Relaxed structures from a DFT study of a neutral P atom on Ge's site in H-covered Ge(001)-2×1

They can include metastable forms and reference structures, such as a clean host or a free molecule. Learned potentials proposed many of the starting structures, and made any amorphous part.

A slab (Ge111H24P), relaxed in r2SCAN+rVV10 with the first 32 atoms held:
136
Lattice="11.3144 0 0 0 11.3144 0 0 0 32.5" pbc="T T F"
H 3.415 0.586 6
H 9.072 0.586 6
H 5.071 2.242 6
H 10.728 2.242 6
H 0.586 3.415 6
H 6.244 3.415 6
H 2.242 5.071 6
H 7.899 5.071 6
H 3.415 6.244 6
H 9.072 6.244 6
H 5.071 7.899 6
H 10.728 7.899 6
H 0.586 9.072 6
H 6.244 9.072 6
H 2.242 10.728 6
H 7.899 10.728 6
Ge 4.243 1.414 7
Ge 9.9 1.414 7
Ge 1.414 4.243 7
Ge 7.072 4.243 7
Ge 4.243 7.072 7
Ge 9.9 7.072 7
Ge 1.414 9.9 7
Ge 7.072 9.9 7
Ge 0 0 8.414
Ge 5.657 0 8.414
Ge 2.829 2.829 8.414
Ge 8.486 2.829 8.414
Ge 0 5.657 8.414
Ge 5.657 5.657 8.414
Ge 2.829 8.486 8.414
Ge 8.486 8.486 8.414
Ge 1.415 1.415 9.817
Ge 7.073 1.412 9.825
Ge 4.24 4.244 9.825
Ge 9.903 4.242 9.818
Ge 1.414 7.071 9.824
Ge 7.07 7.074 9.819
Ge 4.243 9.901 9.817
Ge 9.9 9.899 9.824
Ge 2.828 0 11.225
Ge 0.006 2.829 11.23
Ge 5.657 2.828 11.235
Ge 2.824 5.657 11.242
Ge 8.486 5.657 11.222
Ge -0.001 8.485 11.237
Ge 5.657 8.491 11.23
Ge 8.485 11.31 11.242
Ge 4.239 1.41 12.64
Ge 9.908 1.415 12.64
Ge 7.076 4.248 12.637
Ge 4.244 7.08 12.64
Ge 9.893 7.065 12.639
Ge 1.418 9.904 12.64
Ge 1.411 4.238 12.658
Ge 7.066 9.897 12.657
Ge 8.494 2.836 14.047
Ge 5.664 5.666 14.047
Ge 0.009 0.006 14.056
Ge 5.644 0.005 14.068
Ge 2.834 2.816 14.069
Ge 11.295 5.653 14.066
Ge 2.834 8.495 14.056
Ge 8.481 8.467 14.065
Ge 1.41 7.074 15.442
Ge 9.902 9.896 15.441
Ge 1.417 1.41 15.493
Ge 7.088 1.425 15.455
Ge 9.891 4.225 15.502
Ge 4.253 4.26 15.455
Ge 7.054 7.063 15.502
Ge 4.239 9.903 15.493
Ge 2.817 5.657 16.847
Ge 11.306 8.478 16.847
Ge 8.485 11.304 16.847
Ge 2.832 0.004 16.92
Ge 0.006 2.826 16.919
Ge 5.671 2.843 16.878
Ge 8.472 5.644 16.942
Ge 5.654 8.493 16.919
Ge 4.27 1.443 18.319
Ge 9.864 1.395 18.278
P 7.044 4.216 18.294
Ge 1.438 4.267 18.299
Ge 4.223 7.036 18.278
Ge 9.923 7.095 18.319
Ge 1.384 9.871 18.294
Ge 7.095 9.924 18.299
Ge 5.688 0.026 19.717
Ge 8.428 2.812 19.699
Ge 2.853 2.86 19.717
Ge 5.64 5.601 19.699
Ge 0.045 5.696 19.718
Ge 2.796 8.439 19.714
Ge 8.524 8.532 19.718
Ge 11.267 11.283 19.714
Ge 1.407 1.407 21.021
Ge 9.886 4.265 21.012
Ge 7.092 7.059 21.012
Ge 4.234 9.894 21.021
Ge 7.044 1.426 21.219
Ge 4.253 4.217 21.219
Ge 1.418 7.074 21.232
Ge 9.901 9.905 21.231
Ge 11.288 2.816 22.374
Ge 8.484 5.657 22.41
Ge 5.643 8.461 22.374
Ge 2.822 11.309 22.395
Ge 8.48 0.012 22.672
Ge 5.653 2.825 22.706
Ge 2.84 5.653 22.672
Ge 11.313 8.486 22.689
Ge 1.316 4.148 23.93
Ge 6.975 9.803 23.93
Ge 4.146 1.319 23.969
Ge 9.978 1.502 23.963
Ge 7.157 4.331 23.98
Ge 9.815 6.988 23.972
Ge 4.329 7.151 23.963
Ge 1.497 9.984 23.967
Ge 0.527 0.535 25.22
Ge 2.276 2.293 25.211
Ge 9.029 3.369 25.23
Ge 10.787 5.12 25.218
Ge 6.196 6.202 25.23
Ge 7.947 7.96 25.218
Ge 3.362 9.015 25.22
Ge 5.12 10.763 25.211
H 2.651 2.699 26.646
H 5.526 11.139 26.646
H 0.14 0.159 26.66
H 8.655 2.983 26.671
H 11.189 5.497 26.653
H 5.81 5.828 26.671
H 8.324 8.362 26.653
H 2.985 8.627 26.659

A slab (Ge111H24P), relaxed in r2SCAN+rVV10 with the first 32 atoms held:
136
Lattice="11.3144 0 0 0 11.3144 0 0 0 32.5" pbc="T T F"
H 3.415 0.586 6
H 9.072 0.586 6
H 5.071 2.242 6
H 10.728 2.242 6
H 0.586 3.415 6
H 6.244 3.415 6
H 2.242 5.071 6
H 7.899 5.071 6
H 3.415 6.244 6
H 9.072 6.244 6
H 5.071 7.899 6
H 10.728 7.899 6
H 0.586 9.072 6
H 6.244 9.072 6
H 2.242 10.728 6
H 7.899 10.728 6
Ge 4.243 1.414 7
Ge 9.9 1.414 7
Ge 1.414 4.243 7
Ge 7.072 4.243 7
Ge 4.243 7.072 7
Ge 9.9 7.072 7
Ge 1.414 9.9 7
Ge 7.072 9.9 7
Ge 0 0 8.414
Ge 5.657 0 8.414
Ge 2.829 2.829 8.414
Ge 8.486 2.829 8.414
Ge 0 5.657 8.414
Ge 5.657 5.657 8.414
Ge 2.829 8.486 8.414
Ge 8.486 8.486 8.414
Ge 1.414 1.414 9.816
Ge 7.073 1.423 9.828
Ge 4.243 4.242 9.817
Ge 9.891 4.243 9.822
Ge 1.423 7.072 9.828
Ge 7.072 7.072 9.81
Ge 4.243 9.89 9.822
Ge 9.901 9.901 9.823
Ge 8.487 0.004 11.235
Ge 5.637 2.832 11.244
Ge 11.311 2.828 11.222
Ge 2.832 5.636 11.244
Ge 8.481 5.678 11.234
Ge 0.005 8.487 11.235
Ge 5.678 8.48 11.233
Ge 2.828 11.31 11.222
Ge 4.235 1.399 12.643
Ge 9.898 1.429 12.638
Ge 1.4 4.234 12.643
Ge 9.906 7.072 12.644
Ge 1.429 9.897 12.638
Ge 7.072 9.905 12.644
Ge 7.057 4.264 12.651
Ge 4.264 7.057 12.651
Ge 2.822 2.821 14.042
P 5.662 5.661 14.046
Ge 8.481 8.481 14.044
Ge 0.01 0.01 14.057
Ge 8.487 2.847 14.076
Ge 11.307 5.649 14.06
Ge 2.848 8.487 14.077
Ge 5.65 11.306 14.059
Ge 7.074 1.407 15.447
Ge 4.255 4.254 15.412
Ge 1.408 7.074 15.448
Ge 9.9 9.9 15.442
Ge 1.42 1.419 15.497
Ge 9.909 4.244 15.503
Ge 7.065 7.064 15.467
Ge 4.245 9.908 15.503
Ge 5.675 2.843 16.837
Ge 2.843 5.674 16.837
Ge -0.001 8.493 16.849
Ge 8.493 11.313 16.849
Ge 2.826 0.005 16.924
Ge 0.006 2.826 16.924
Ge 8.478 5.646 16.915
Ge 5.647 8.477 16.915
Ge 9.877 1.388 18.299
Ge 4.268 1.456 18.283
Ge 7.046 4.219 18.306
Ge 1.457 4.267 18.283
Ge 4.22 7.046 18.306
Ge 9.918 7.104 18.284
Ge 1.389 9.877 18.299
Ge 7.105 9.918 18.284
Ge 5.698 0.041 19.694
Ge 8.455 2.792 19.714
Ge 2.87 2.869 19.712
Ge 5.623 5.622 19.72
Ge 0.042 5.697 19.694
Ge 2.793 8.454 19.714
Ge 8.524 8.523 19.711
Ge 11.281 11.28 19.715
Ge 1.418 1.418 21.017
Ge 9.909 4.246 21.008
Ge 7.076 7.075 21.02
Ge 4.247 9.909 21.008
Ge 7.073 1.413 21.222
Ge 4.244 4.244 21.233
Ge 1.413 7.072 21.222
Ge 9.902 9.902 21.229
Ge 2.834 0.004 22.386
Ge 0.004 2.834 22.386
Ge 8.495 5.659 22.384
Ge 5.66 8.494 22.384
Ge 8.487 0.003 22.683
Ge 5.662 2.827 22.684
Ge 2.828 5.661 22.684
Ge 0.004 8.486 22.683
Ge 4.158 1.329 23.96
Ge 9.992 1.506 23.954
Ge 1.329 4.157 23.959
Ge 7.165 4.333 23.953
Ge 9.817 6.986 23.957
Ge 4.334 7.164 23.953
Ge 6.987 9.816 23.957
Ge 1.506 9.991 23.954
Ge 0.539 0.538 25.216
Ge 2.295 2.294 25.219
Ge 9.025 3.366 25.216
Ge 10.782 5.124 25.219
Ge 6.198 6.197 25.213
Ge 7.953 7.953 25.216
Ge 3.367 9.024 25.216
Ge 5.124 10.781 25.219
H 0.153 0.153 26.653
H 2.678 2.677 26.658
H 8.641 2.98 26.655
H 11.165 5.508 26.657
H 5.811 5.81 26.65
H 8.336 8.335 26.655
H 2.981 8.639 26.654
H 5.509 11.164 26.658

A slab (Ge111H23P), relaxed in r2SCAN+rVV10 with the first 32 atoms held:
135
Lattice="11.3144 0 0 0 11.3144 0 0 0 32.5" pbc="T T F"
H 3.415 0.586 6
H 9.072 0.586 6
H 5.071 2.242 6
H 10.728 2.242 6
H 0.586 3.415 6
H 6.244 3.415 6
H 2.242 5.071 6
H 7.899 5.071 6
H 3.415 6.244 6
H 9.072 6.244 6
H 5.071 7.899 6
H 10.728 7.899 6
H 0.586 9.072 6
H 6.244 9.072 6
H 2.242 10.728 6
H 7.899 10.728 6
Ge 4.243 1.414 7
Ge 9.9 1.414 7
Ge 1.414 4.243 7
Ge 7.072 4.243 7
Ge 4.243 7.072 7
Ge 9.9 7.072 7
Ge 1.414 9.9 7
Ge 7.072 9.9 7
Ge 0 0 8.414
Ge 5.657 0 8.414
Ge 2.829 2.829 8.414
Ge 8.486 2.829 8.414
Ge 0 5.657 8.414
Ge 5.657 5.657 8.414
Ge 2.829 8.486 8.414
Ge 8.486 8.486 8.414
Ge 1.414 1.414 9.817
Ge 7.072 1.414 9.826
Ge 4.243 4.243 9.825
Ge 9.9 4.243 9.817
Ge 1.415 7.071 9.825
Ge 7.072 7.071 9.817
Ge 4.243 9.9 9.817
Ge 9.9 9.9 9.825
Ge 2.828 0 11.225
Ge 8.486 -0.001 11.239
Ge 0 2.828 11.225
Ge 5.657 2.829 11.24
Ge 2.829 5.657 11.24
Ge 8.486 5.657 11.224
Ge 0 8.485 11.239
Ge 5.657 8.485 11.224
Ge 4.237 1.408 12.644
Ge 9.906 1.42 12.644
Ge 1.408 4.236 12.644
Ge 7.077 4.25 12.644
Ge 4.251 7.077 12.644
Ge 9.894 7.065 12.644
Ge 1.42 9.906 12.644
Ge 7.065 9.893 12.644
Ge 0.009 0.008 14.057
Ge 2.82 2.82 14.058
Ge 8.493 2.838 14.055
Ge 11.305 5.648 14.056
Ge 5.668 5.668 14.06
Ge 2.838 8.493 14.055
Ge 8.476 8.476 14.057
Ge 5.648 11.305 14.055
Ge 7.07 1.415 15.441
Ge 4.244 4.244 15.443
Ge 1.416 7.07 15.441
Ge 9.899 9.899 15.442
Ge 1.414 1.414 15.497
Ge 9.899 4.242 15.494
Ge 7.073 7.073 15.503
Ge 4.243 9.899 15.493
Ge 8.485 0.002 16.841
Ge 5.657 2.828 16.845
Ge 2.829 5.657 16.845
Ge 0.002 8.485 16.841
Ge 11.312 2.829 16.919
Ge 8.49 5.654 16.924
Ge 5.655 8.49 16.924
Ge 2.83 11.311 16.919
Ge 4.269 1.442 18.294
Ge 9.871 1.383 18.295
Ge 7.045 4.211 18.298
Ge 1.442 4.268 18.295
Ge 4.211 7.045 18.298
Ge 9.94 7.096 18.296
Ge 1.384 9.871 18.295
Ge 7.097 9.939 18.296
Ge 5.693 0.05 19.718
Ge 8.448 2.784 19.712
Ge 2.857 2.856 19.707
Ge 5.618 5.618 19.705
Ge 0.05 5.693 19.718
Ge 2.784 8.448 19.712
Ge 8.531 8.53 19.69
Ge 11.279 11.279 19.71
Ge 1.41 1.41 21.026
Ge 9.91 4.23 21.006
Ge 7.08 7.08 20.983
Ge 4.23 9.91 21.006
Ge 4.234 4.234 21.216
Ge 9.9 9.9 21.223
Ge 7.071 1.423 21.252
Ge 1.424 7.07 21.252
Ge 8.496 5.667 22.341
Ge 5.667 8.496 22.341
Ge 11.311 2.825 22.396
Ge 2.825 11.311 22.396
Ge 5.642 2.85 22.699
Ge 2.851 5.642 22.698
Ge 11.303 8.489 22.69
Ge 8.489 11.302 22.69
Ge 7.115 4.438 23.928
Ge 9.793 6.969 23.944
Ge 4.439 7.115 23.928
Ge 6.969 9.792 23.944
Ge 4.152 1.326 23.969
Ge 9.965 1.513 23.97
Ge 1.327 4.151 23.968
Ge 1.513 9.964 23.97
Ge 0.526 0.526 25.226
Ge 2.288 2.287 25.228
Ge 8.964 3.401 25.204
Ge 10.767 5.121 25.211
Ge 7.831 7.831 25.15
Ge 3.401 8.963 25.204
Ge 5.122 10.766 25.211
P 6.128 6.127 25.287
H 8.586 3.021 26.646
H 11.139 5.519 26.648
H 8.143 8.143 26.625
H 3.022 8.586 26.646
H 5.521 11.138 26.649
H 0.147 0.147 26.668
H 2.668 2.667 26.668
